Relaxed structures: Fm-3m Na2O(110) on I4/mmm Bi2O2Se(103)

3 cells of Na2O(110) on 2 of Bi2O2Se(103), with [1-10] along [010]; the film is strained by +3.1% and +0.6% in the plane and −0.8% along its normal. The learned potential PET-MAD placed the film on the substrate, for up to three pairs of terminations. DFT then relaxed up to 6 Å on each side of the interface, with the rest of the substrate held and the rest of the film rigid, and the same atoms of each slab alone.

The interface (32 Bi, 60 Na, 62 O and 16 Se atoms), relaxed in r2SCAN+rVV10:
170
Lattice="3.8845 0 0 0 16.8887 0 0 0 53.76" pbc="T T F"
O 1.914 6.685 6.798
O 3.856 15.13 6.798
Bi 1.919 4.446 7.327
Bi 3.861 12.89 7.327
Se 3.872 1.992 7.592
Bi 3.804 7.522 7.631
Se 1.93 10.436 7.592
Bi 1.862 15.966 7.631
O 3.864 5.377 8.136
O 1.922 13.822 8.136
O 1.933 4.138 9.521
O 3.875 12.583 9.521
Bi 1.938 1.848 9.925
Bi 3.88 10.293 9.925
Se 1.968 7.634 10.155
Se 0.026 16.078 10.155
Bi 3.873 4.982 10.475
Bi 1.931 13.427 10.475
O 3.877 2.798 10.943
O 1.934 11.242 10.943
O 1.942 1.405 12.307
O 0 9.85 12.307
Bi 0 7.597 12.842
Bi 1.942 16.041 12.842
Se 1.942 4.957 13.01
Se 0 13.402 13.01
Bi 0 2.318 13.177
Bi 1.942 10.763 13.177
O 0 0.065 13.713
O 1.942 8.509 13.713
O 0 7.169 15.118
O 1.942 15.614 15.118
Bi 0 4.916 15.654
Bi 1.942 13.361 15.654
Se 1.942 2.277 15.821
Se 0 10.721 15.821
Bi 1.942 8.082 15.989
Bi 0 16.527 15.989
O 1.942 5.829 16.524
O 0 14.274 16.524
O 0 4.489 17.93
O 1.942 12.933 17.93
Bi 0 2.236 18.465
Bi 1.942 10.68 18.465
Se 0 8.041 18.633
Se 1.942 16.485 18.633
Bi 1.942 5.402 18.8
Bi 0 13.846 18.8
O 1.942 3.149 19.336
O 0 11.593 19.336
O 0 1.809 20.741
O 1.942 10.253 20.741
Bi 1.942 8 21.277
Bi 0 16.444 21.277
Se 0 5.361 21.444
Se 1.942 13.805 21.444
Bi 1.942 2.721 21.612
Bi 0 11.166 21.612
O 1.942 0.469 22.147
O 0 8.913 22.147
O 3.874 15.944 23.498
O 1.965 7.66 23.578
Bi 3.839 13.646 24.05
Bi 1.982 5.457 24.194
Se 1.946 11.121 24.242
Se 0.043 2.712 24.304
Bi 0.025 8.584 24.419
Bi 1.847 16.881 24.395
O 1.911 14.607 24.904
O 0.04 6.345 24.955
O 3.823 13.385 26.387
O 2.094 4.835 26.457
Bi 2.502 2.686 26.727
Se 0.025 16.713 26.822
Bi 1.948 14.451 27.045
Se 2.033 8.252 27.259
Bi 3.716 11.287 27.387
Bi 3.765 5.967 27.464
O 1.814 12.218 27.797
O 0.123 3.29 28.047
Na 0.87 1.325 29.279
Na 1.526 4.169 29.63
Na 1.689 9.882 29.605
O 3.439 5.856 29.738
O 3.655 11.238 29.655
Na 1.538 7.112 29.844
Na 1.604 12.639 29.912
Na 1.087 15.769 29.871
O 2.958 0.075 30.043
Na 3.202 1.64 31.581
Na 3.381 4.403 31.646
O 1.544 8.603 31.647
Na 3.517 9.974 31.641
O 1.381 3.104 31.693
Na 3.457 7.22 31.717
O 1.404 14.108 31.699
Na 3.418 12.85 31.768
Na 3.193 15.642 31.785
Na 1.366 1.582 33.541
Na 1.436 4.395 33.601
O 3.396 5.843 33.608
Na 1.468 7.19 33.629
Na 1.489 9.995 33.594
O 3.408 11.394 33.587
Na 1.367 15.677 33.636
O 3.321 0.146 33.669
Na 1.451 12.809 33.651
Na 3.373 1.572 35.537
O 1.431 2.98 35.537
Na 3.373 4.387 35.537
Na 3.373 7.202 35.537
O 1.431 8.609 35.537
Na 3.373 10.017 35.537
Na 3.373 12.831 35.537
O 1.431 14.239 35.537
Na 3.373 15.646 35.537
O 3.373 0.165 37.453
Na 1.431 1.572 37.453
Na 1.431 4.387 37.453
O 3.373 5.794 37.453
Na 1.431 7.202 37.453
Na 1.431 10.017 37.453
O 3.373 11.424 37.453
Na 1.431 12.831 37.453
Na 1.431 15.646 37.453
Na 3.373 1.572 39.369
O 1.431 2.98 39.369
Na 3.373 4.387 39.369
Na 3.373 7.202 39.369
O 1.431 8.609 39.369
Na 3.373 10.017 39.369
Na 3.373 12.831 39.369
O 1.431 14.239 39.369
Na 3.373 15.646 39.369
O 3.373 0.165 41.286
Na 1.431 1.572 41.286
Na 1.431 4.387 41.286
O 3.373 5.794 41.286
Na 1.431 7.202 41.286
Na 1.431 10.017 41.286
O 3.373 11.424 41.286
Na 1.431 12.831 41.286
Na 1.431 15.646 41.286
Na 3.372 1.579 43.188
O 1.432 2.98 43.168
Na 3.373 4.38 43.188
Na 3.372 7.209 43.188
O 1.432 8.609 43.168
Na 3.373 10.01 43.188
Na 3.372 12.838 43.188
O 1.432 14.239 43.168
Na 3.373 15.64 43.188
Na 1.43 1.563 45.084
Na 1.431 4.395 45.086
Na 1.43 7.193 45.084
Na 1.431 10.024 45.086
Na 1.43 12.823 45.084
Na 1.431 15.654 45.086
O 3.372 0.165 45.178
O 3.372 5.795 45.178
O 3.372 11.424 45.178
O 1.432 2.979 46.878
O 1.432 8.609 46.878
O 1.432 14.238 46.878
Na 3.376 1.694 47.04
Na 3.374 4.262 47.041
Na 3.376 7.324 47.04
Na 3.374 9.892 47.041
Na 3.376 12.954 47.04
Na 3.374 15.521 47.041

The strained slab of Fm-3m Na2O(110) alone (60 Na and 30 O atoms), relaxed in r2SCAN+rVV10:
90
Lattice="3.8845 0 0 0 16.8887 0 0 0 30.72" pbc="T T F"
Na 1.439 1.454 6.731
Na 1.44 4.516 6.73
Na 1.439 7.083 6.731
Na 1.44 10.145 6.73
Na 1.439 12.713 6.731
Na 1.44 15.775 6.73
O 3.381 0.171 6.893
O 3.381 5.801 6.893
O 3.381 11.431 6.893
O 1.437 2.987 8.594
O 1.437 8.616 8.594
O 1.437 14.246 8.594
Na 3.38 1.587 8.685
Na 3.38 4.386 8.687
Na 3.38 7.217 8.685
Na 3.38 10.015 8.687
Na 3.38 12.847 8.685
Na 3.38 15.645 8.687
O 3.381 0.172 10.603
Na 1.437 1.572 10.583
Na 1.437 4.4 10.583
O 3.381 5.801 10.603
Na 1.437 7.202 10.583
Na 1.437 10.03 10.583
O 3.381 11.431 10.603
Na 1.437 12.831 10.583
Na 1.437 15.659 10.583
Na 3.38 1.579 12.485
O 1.437 2.986 12.485
Na 3.38 4.394 12.485
Na 3.38 7.208 12.485
O 1.437 8.616 12.485
Na 3.38 10.023 12.485
Na 3.38 12.838 12.485
O 1.437 14.245 12.485
Na 3.38 15.653 12.485
O 3.38 0.172 14.402
Na 1.437 1.579 14.402
Na 1.437 4.394 14.402
O 3.38 5.801 14.402
Na 1.437 7.208 14.402
Na 1.437 10.023 14.402
O 3.38 11.431 14.402
Na 1.437 12.838 14.402
Na 1.437 15.653 14.402
Na 3.38 1.579 16.318
O 1.437 2.986 16.318
Na 3.38 4.394 16.318
Na 3.38 7.208 16.318
O 1.437 8.616 16.318
Na 3.38 10.023 16.318
Na 3.38 12.838 16.318
O 1.437 14.245 16.318
Na 3.38 15.653 16.318
O 3.38 0.172 18.234
Na 1.437 1.579 18.234
Na 1.437 4.394 18.234
O 3.38 5.801 18.234
Na 1.437 7.208 18.234
Na 1.437 10.023 18.234
O 3.38 11.431 18.234
Na 1.437 12.838 18.234
Na 1.437 15.653 18.234
Na 3.379 1.586 20.137
O 1.439 2.986 20.116
Na 3.38 4.387 20.137
Na 3.379 7.215 20.137
O 1.439 8.616 20.116
Na 3.38 10.017 20.137
Na 3.379 12.845 20.137
O 1.439 14.245 20.116
Na 3.38 15.646 20.137
Na 1.437 1.57 22.033
Na 1.438 4.401 22.034
Na 1.437 7.2 22.033
Na 1.438 10.031 22.034
Na 1.437 12.829 22.033
Na 1.438 15.661 22.034
O 3.379 0.172 22.126
O 3.379 5.801 22.126
O 3.379 11.431 22.126
O 1.439 2.986 23.826
O 1.439 8.616 23.826
O 1.439 14.245 23.826
Na 3.383 1.701 23.989
Na 3.381 4.269 23.99
Na 3.383 7.331 23.989
Na 3.381 9.898 23.99
Na 3.383 12.96 23.989
Na 3.381 15.528 23.99
